Relaxed surfaces of Zn3Pt5 (Cmmm)

Miller indices refer to the conventional cell with roughly a = 7.3 Å, b = 7.9 Å, c = 3.9 Å. A slab's termination, or an adsorbate's site, needn't be the most stable one. Unless it was free, the lattice is the bulk crystal's, which may come from another functional.

A (221) slab (25 Pt and 15 Zn atoms), relaxed in r2SCAN:
40
Lattice="5.4199 0 0 0.3946 9.5934 0 0 0 23.3562" pbc="T T F"
Pt 1.524 0.618 7.24
Zn 4.229 0.558 7.246
Zn 0.372 2.965 7.173
Pt 3.107 3.03 7.24
Zn 1.982 5.491 7.155
Pt 3.297 7.785 7.202
Pt 0.586 7.81 7.282
Pt 4.72 5.339 7.381
Pt 1.5 4.014 9.347
Zn 1.94 8.742 9.391
Pt 0.162 1.535 9.465
Pt 2.878 1.519 9.457
Zn 4.234 3.865 9.513
Zn 0.392 6.342 9.474
Pt 3.085 6.339 9.476
Pt 4.653 8.662 9.584
Zn 1.547 2.462 11.583
Pt 1.543 7.265 11.602
Zn 0 0 11.678
Pt 2.71 0 11.678
Pt 0.197 4.797 11.678
Pt 2.907 4.797 11.678
Pt 4.272 2.329 11.754
Zn 4.267 7.132 11.773
Pt 1.161 0.931 13.773
Zn 1.581 5.728 13.843
Pt 2.729 3.255 13.881
Zn 5.422 3.251 13.882
Pt 2.936 8.075 13.899
Pt 5.653 8.058 13.891
Zn 3.874 0.851 13.966
Pt 4.315 5.579 14.009
Pt 1.094 4.254 15.975
Pt 5.228 1.783 16.075
Pt 2.708 6.564 16.117
Zn 1.585 9.036 16.11
Pt 4.291 8.975 16.117
Pt 2.518 1.809 16.154
Zn 3.832 4.102 16.201
Zn 5.442 6.628 16.183

A (110) slab (30 Pt and 18 Zn atoms), relaxed in r2SCAN:
48
Lattice="5.4199 0 0 0 7.9254 0 0 0 30.4367" pbc="T T F"
Pt 2.528 0 7.32
Pt 5.208 0 7.369
Zn 3.845 1.993 8.377
Zn 3.845 5.933 8.377
Pt 1.131 1.988 8.648
Pt 1.131 5.938 8.648
Pt 2.709 3.963 9.66
Zn 5.362 3.963 9.693
Zn 0.002 0 9.899
Pt 2.732 0 9.921
Pt 4.263 2.005 11.053
Pt 4.263 5.92 11.053
Zn 1.543 2.011 11.275
Zn 1.543 5.915 11.275
Pt 0.206 0 12.517
Pt 0.169 3.963 12.502
Pt 2.876 3.963 12.469
Pt 2.92 0 12.561
Zn 4.248 1.981 13.775
Zn 4.248 5.944 13.775
Pt 1.521 1.98 13.997
Pt 1.521 5.945 13.997
Zn 0.395 0 15.229
Zn 0.395 3.963 15.208
Pt 3.11 3.963 15.18
Pt 3.099 0 15.257
Pt 4.688 1.983 16.44
Pt 4.688 5.943 16.44
Zn 1.961 1.981 16.662
Zn 1.961 5.944 16.662
Pt 0.62 0 17.935
Pt 0.583 3.963 17.92
Pt 3.289 3.963 17.876
Pt 3.333 0 17.967
Zn 4.666 1.952 19.161
Zn 4.666 5.973 19.161
Pt 1.946 1.957 19.384
Pt 1.946 5.968 19.384
Zn 0.788 3.963 20.538
Pt 3.478 3.963 20.515
Zn 0.847 0 20.744
Pt 3.5 0 20.776
Pt 5.079 1.975 21.788
Pt 5.079 5.95 21.788
Zn 2.364 1.97 22.06
Zn 2.364 5.955 22.06
Pt 1.001 3.963 23.068
Pt 3.681 3.963 23.117

A (111) slab (40 Pt and 24 Zn atoms), relaxed in r2SCAN:
64
Lattice="5.4199 0 0 0.7892 13.405 0 0 0 27.0038" pbc="T T F"
Pt 2.66 0.19 7.325
Zn 6.138 13.396 7.261
Zn 1.492 2.418 7.879
Pt 4.286 2.222 8.026
Zn 1.991 9.031 7.986
Pt 4.793 8.853 8.232
Pt 3.321 11.163 8.535
Pt 2.823 4.506 8.708
Pt 6.045 11.221 8.716
Pt 5.554 4.52 8.761
Pt 1.422 6.885 9.305
Zn 4.144 6.657 9.395
Pt 1.139 0.116 9.526
Zn 4.653 13.366 9.614
Pt 2.671 2.345 10.33
Zn 5.41 2.333 10.322
Pt 3.104 9.06 10.344
Zn 5.873 9.035 10.445
Zn 1.524 4.696 11.024
Zn 1.981 11.355 11.045
Pt 4.253 4.498 11.213
Pt 4.664 11.21 11.196
Pt 2.874 6.829 11.806
Pt 2.506 0.177 11.934
Pt 5.216 0.151 11.922
Pt 5.583 6.864 11.896
Pt 1.12 2.536 12.639
Pt 1.605 9.188 12.697
Zn 3.858 2.35 12.755
Zn 4.282 9.055 12.782
Pt 2.685 4.696 13.487
Zn 5.397 4.703 13.514
Pt 3.13 11.378 13.517
Zn 5.837 11.371 13.49
Zn 1.168 0.319 14.249
Zn 1.532 7.019 14.221
Pt 4.209 6.886 14.307
Pt 3.905 0.133 14.365
Pt 2.519 2.493 15.07
Pt 5.229 2.518 15.082
Pt 5.652 9.21 15.108
Pt 2.941 9.245 15.198
Pt 1.151 4.864 15.808
Pt 1.562 11.576 15.791
Zn 3.833 4.719 15.959
Zn 4.291 11.378 15.98
Zn 5.361 7.039 16.559
Pt 2.354 0.324 16.674
Zn 5.036 0.336 16.681
Pt 2.71 7.014 16.66
Zn 1.161 2.708 17.39
Pt 3.887 2.553 17.478
Zn 1.67 9.417 17.609
Pt 4.392 9.189 17.699
Pt 5.681 11.554 18.243
Pt 5.189 4.853 18.287
Pt 2.991 11.569 18.296
Pt 2.493 4.911 18.469
Pt 1.021 7.221 18.772
Pt 0.739 0.447 18.977
Zn 3.823 7.043 19.018
Zn 3.533 0.251 19.125
Pt 2.365 2.479 19.679
Zn 5.096 2.678 19.743

A (010) slab (15 Pt and 9 Zn atoms), relaxed in r2SCAN with the first 8 atoms held:
24
Lattice="3.9627 0 0 0 7.3806 0 0 0 24.2852" pbc="T T F"
Pt 0 0 11.08
Pt 1.981 2.014 11.08
Zn 0 3.69 11.08
Pt 1.981 5.366 11.08
Zn 1.981 0 12.923
Pt 0 1.845 13.064
Pt 0 5.535 13.064
Zn 1.981 3.69 13.206
Zn 0 0 7.01
Pt 0 3.69 7.135
Pt 1.981 1.645 7.233
Pt 1.981 5.736 7.233
Zn 1.981 3.69 8.934
Pt 0 1.866 9.113
Pt 0 5.515 9.113
Zn 1.981 0 9.275
Zn 0 0 14.948
Pt 1.981 1.704 15.01
Pt 1.981 5.677 15.01
Pt 0 3.69 15.169
Pt 0 1.61 16.945
Zn 1.981 3.69 16.873
Pt 0 5.77 16.945
Zn 1.981 0 17.261
